Relaxed structures from a DFT study of interstitial H at the coincidence interface of Al3Sc(111) with Si-terminated 3C-SiC(111)

They can include metastable forms and reference structures, such as a clean host or a free molecule. Learned potentials proposed many of the starting structures, and made any amorphous part.

A slab (Al72C52HSc24Si52, net moment 12.8 μB), relaxed in r2SCAN with the first 42 atoms held:
201
Lattice="11.5584 0 0 -5.7792 10.0099 0 0 0 35.03" pbc="T T F"
Si 0.038 0.011 13.966
Si 3.166 0.738 13.956
Si 6.247 1.494 13.966
Si 9.35 2.297 14.007
Si 0.934 3.042 13.97
Si 4.047 3.822 13.999
Si 7.133 4.646 13.97
Si -1.353 5.386 13.966
Si 1.764 6.127 13.999
Si 4.901 6.952 13.999
Si -3.546 7.731 13.956
Si -0.467 8.432 13.956
Si 2.645 9.213 13.97
C 1.39 1.29 14.541
C 4.519 2.018 14.539
C -3.136 5.917 14.541
C -0.034 6.62 14.539
C 6.227 8.263 14.539
C -2.209 8.97 14.476
C 0.899 9.693 14.541
C 9.83 0.523 14.655
C 7.574 2.768 14.655
C -0.912 3.6 14.655
C 2.263 4.312 14.652
C 5.369 5.163 14.652
C 3.079 7.427 14.652
Al 4.756 1.57 16.538
Al -0.542 6.639 16.538
Al 6.497 8.692 16.538
Al 1.865 1.313 16.568
Al 10.68 1.352 16.554
Al 7.867 1.618 16.554
Al -2.055 3.921 16.554
Sc 6.381 3.928 16.563
Sc 0.688 4.052 16.563
Al -3.393 6.317 16.568
Sc 3.642 8.921 16.563
Al 0.681 9.271 16.568
Al 3.391 4.073 16.657
Al 5.011 6.259 16.657
Al 2.309 6.569 16.657
Sc -2.209 8.97 16.673
Si 3.125 0.759 6.491
Si 6.238 1.525 6.494
Si 9.35 2.297 6.496
Si 0.902 3.071 6.495
Si 4.013 3.837 6.494
Si 7.124 4.604 6.495
Si -1.321 5.378 6.495
Si 1.794 6.149 6.494
Si 4.905 6.915 6.494
Si -3.543 7.685 6.491
Si -0.428 8.457 6.491
Si 2.686 9.226 6.495
Si -5.763 9.997 6.495
C 9.798 0.5 7.078
C 1.347 1.274 7.076
C 4.458 2.041 7.075
C 7.57 2.807 7.078
C -0.876 3.583 7.078
C 2.236 4.353 7.08
C 5.347 5.118 7.08
C -3.101 5.888 7.076
C 0.015 6.661 7.076
C 3.129 7.429 7.08
C 6.238 8.199 7.076
C -2.209 8.97 7.069
C 0.907 9.738 7.076
Si 9.799 0.501 8.98
Si 1.348 1.276 8.979
Si 4.459 2.039 8.978
Si 7.57 2.806 8.98
Si -0.878 3.584 8.98
Si 2.236 4.355 8.983
Si 5.346 5.117 8.983
Si -3.102 5.888 8.979
Si 0.014 6.662 8.978
Si 3.131 7.429 8.983
Si 6.24 8.2 8.978
Si -2.209 8.97 8.971
Si 0.908 9.738 8.979
C 4.908 0.242 9.57
C 8.024 1.01 9.582
C -0.432 1.792 9.582
C 2.68 2.562 9.583
C 5.791 3.319 9.583
C 8.899 4.088 9.582
C 0.456 4.868 9.584
C 3.571 5.633 9.59
C 6.676 6.398 9.583
C -1.768 7.171 9.57
C 1.356 7.94 9.583
C 4.465 8.714 9.583
C -3.987 9.488 9.57
Si 4.91 0.235 11.464
Si 8.025 1.013 11.477
Si -0.433 1.791 11.477
Si 2.688 2.557 11.48
Si 5.794 3.31 11.48
Si 8.9 4.087 11.477
Si 0.447 4.87 11.48
Si 3.571 5.634 11.489
Si 6.677 6.407 11.479
Si -1.775 7.173 11.464
Si 1.348 7.937 11.48
Si 4.471 8.721 11.48
Si -3.982 9.493 11.464
C 0.017 0.01 12.069
C 3.135 0.768 12.053
C 6.256 1.513 12.069
C 9.35 2.297 12.102
C 0.894 3.083 12.083
C 4.023 3.842 12.098
C 7.117 4.591 12.083
C -1.341 5.368 12.069
C 1.793 6.138 12.098
C 4.897 6.921 12.098
C -3.556 7.689 12.053
C -0.426 8.444 12.053
C 2.701 9.227 12.083
Al 0.628 2.306 18.893
Sc 3.477 2.301 18.897
Al 6.431 2.309 18.889
Sc 9.351 2.297 18.923
Al 7.925 4.747 18.895
Al -0.738 4.821 18.886
Sc 6.506 7.218 18.896
Sc 0.731 7.384 18.895
Al -3.682 9.76 18.949
Al 2.163 9.848 18.893
Al 5.022 9.772 18.887
Al 2.078 4.806 18.963
Al 5.036 4.755 18.961
Al -2.154 7.299 18.95
Al 3.601 7.341 18.96
Al -0.786 9.853 18.951
Sc 0.669 0.625 21.249
Sc -2.193 5.625 21.248
Al 3.558 0.628 21.291
Sc 6.465 0.644 21.252
Al 9.354 0.623 21.283
Al -0.756 3.138 21.28
Al 2.108 3.135 21.283
Al 5.007 3.128 21.29
Al 7.901 3.131 21.283
Al 0.686 5.649 21.292
Sc 3.575 5.635 21.268
Al 6.469 5.613 21.281
Al -3.642 8.124 21.29
Al -0.754 8.149 21.292
Al 5.028 8.128 21.291
Al 2.143 8.153 21.281
Al -0.766 1.463 23.64
Al 2.121 1.46 23.644
Al 5.015 1.464 23.645
Al 7.905 1.466 23.642
Al -2.202 3.963 23.639
Al 3.572 3.963 23.642
Al -3.647 6.465 23.64
Al -0.76 6.466 23.643
Al 2.126 6.472 23.643
Al 5.018 6.466 23.645
Al -5.098 8.969 23.638
Al 0.681 8.974 23.644
Sc 0.689 3.967 23.661
Sc 6.461 3.966 23.659
Sc -2.208 8.97 23.661
Sc 3.571 8.969 23.659
Sc 3.568 2.292 25.968
Sc 9.355 2.299 25.979
Al 7.904 4.785 26.023
Sc 0.677 7.301 25.969
Sc 6.465 7.303 25.965
Al 5.003 9.81 26.021
Al 0.685 2.332 26.057
Al 6.459 2.325 26.055
Al -0.73 4.785 26.054
Al 2.121 4.795 26.065
Al 5.044 4.784 26.069
Al -2.209 7.325 26.05
Al 3.572 7.333 26.069
Al -3.632 9.79 26.051
Al -0.794 9.787 26.052
Al 2.153 9.787 26.058
Sc 0.671 0.626 28.334
Sc 6.454 0.624 28.33
Sc -2.214 5.624 28.333
Sc 3.596 5.647 28.375
Al 3.562 0.595 28.511
Al 9.338 0.613 28.513
Al -0.736 3.144 28.509
Al 2.106 3.139 28.506
Al 5.026 3.115 28.497
Al 7.885 3.128 28.512
Al 0.681 5.61 28.508
Al 6.501 5.561 28.457
Al -3.653 8.133 28.476
Al -0.797 8.144 28.508
Al 2.118 8.15 28.499
Al 4.971 8.205 28.452
H 5.146 6.539 29.319
